Relaxed surfaces of RhPd3Bi8 (R-3)

Miller indices refer to the conventional cell with roughly a = 9.5 Å, c = 11.6 Å. A slab's termination, or an adsorbate's site, needn't be the most stable one. Unless it was free, the lattice is the bulk crystal's, which may come from another functional.

A (10-11) slab (16 Bi, 6 Pd and 2 Rh atoms), relaxed in r2SCAN with the first 12 atoms held:
24
Lattice="6.7476 0 0 0.0664 6.7473 0 0 0 26.3858" pbc="T T F"
Bi 2.681 2.654 10.612
Bi 1.098 6.065 10.564
Pd 3.54 0.164 11.487
Pd 0.199 3.538 11.487
Bi 6.048 1.011 12.409
Bi 4.465 4.422 12.362
Bi 2.651 1.072 14.023
Bi 1.07 4.484 13.977
Rh 0.199 0.197 14.86
Pd 3.606 3.571 14.86
Bi 6.142 2.657 15.743
Bi 4.561 6.069 15.698
Bi 2.472 2.624 7.5
Bi 1.274 6.085 7.453
Bi 4.574 0.597 8.802
Bi 6.025 3.931 8.767
Pd 3.417 4.875 8.919
Rh 0.407 1.495 9.001
Bi 1.164 0.401 17.482
Bi 2.725 3.8 17.526
Pd 0.109 4.679 17.531
Pd 3.78 1.301 17.577
Bi 5.967 2.429 18.919
Bi 4.701 5.79 18.929

A (10-11) slab with H added as an adsorbate (16 Bi, 1 H, 6 Pd and 2 Rh atoms), relaxed in r2SCAN with the first 12 atoms held:
25
Lattice="6.7476 0 0 0.0664 6.7473 0 0 0 26.3858" pbc="T T F"
Bi 5.967 2.429 6.217
Bi 4.701 5.79 6.207
Pd 3.78 1.301 7.559
Bi 2.725 3.8 7.61
Pd 0.109 4.679 7.605
Bi 1.164 0.401 7.654
Bi 6.142 2.657 9.393
Bi 4.561 6.069 9.438
Rh 0.199 0.197 10.276
Pd 3.606 3.571 10.276
Bi 2.651 1.072 11.113
Bi 1.07 4.484 11.159
Bi 6.104 1.078 12.716
Bi 4.417 4.425 12.812
Pd 3.674 0.199 13.598
Pd 0.108 3.585 13.685
Bi 2.505 2.52 14.492
Bi 1.299 5.969 14.505
Pd 3.48 4.663 16.102
Bi 4.612 0.381 16.228
Rh 0.416 1.311 16.351
Bi 6.064 3.773 16.356
Bi 2.686 2.411 17.614
Bi 1.384 5.75 17.646
H 0.017 1.432 17.858

A (10-11) slab (16 Bi, 6 Pd and 2 Rh atoms), relaxed in r2SCAN with the first 12 atoms held:
24
Lattice="6.7476 0 0 0.0664 6.7473 0 0 0 26.3858" pbc="T T F"
Bi 5.967 2.429 6.217
Bi 4.701 5.79 6.207
Pd 3.78 1.301 7.559
Bi 2.725 3.8 7.61
Pd 0.109 4.679 7.605
Bi 1.164 0.401 7.654
Bi 6.142 2.657 9.393
Bi 4.561 6.069 9.438
Rh 0.199 0.197 10.276
Pd 3.606 3.571 10.276
Bi 2.651 1.072 11.113
Bi 1.07 4.484 11.159
Bi 6.093 1.105 12.729
Bi 4.446 4.455 12.781
Pd 3.693 0.192 13.634
Pd 0.098 3.579 13.68
Bi 1.298 5.964 14.444
Bi 2.522 2.531 14.471
Rh 0.402 1.366 16.011
Pd 3.408 4.74 16.097
Bi 4.594 0.457 16.301
Bi 5.997 3.798 16.36
Bi 2.482 2.475 17.561
Bi 1.24 5.954 17.566

A (10-11) slab with CO added as an adsorbate (16 Bi, 1 C, 1 O, 6 Pd and 2 Rh atoms), relaxed in r2SCAN with the first 12 atoms held:
26
Lattice="6.7476 0 0 0.0664 6.7473 0 0 0 26.3858" pbc="T T F"
Bi 5.967 2.429 6.217
Bi 4.701 5.79 6.207
Pd 3.78 1.301 7.559
Bi 2.725 3.8 7.61
Pd 0.109 4.679 7.605
Bi 1.164 0.401 7.654
Bi 6.142 2.657 9.393
Bi 4.561 6.069 9.438
Rh 0.199 0.197 10.276
Pd 3.606 3.571 10.276
Bi 2.651 1.072 11.113
Bi 1.07 4.484 11.159
Bi 6.061 0.948 12.752
Bi 4.437 4.294 12.812
Pd 3.56 0.068 13.588
Pd 0.193 3.515 13.611
Bi 2.608 2.468 14.472
Bi 1.129 5.973 14.623
Bi 6.134 2.936 16.185
Bi 4.463 6.283 16.203
Pd 3.544 3.769 16.659
Rh 0.131 0.395 17.019
Bi 2.56 1.448 17.732
Bi 1.25 4.723 17.851
C 6.219 0.755 18.707
O 5.818 0.962 19.766
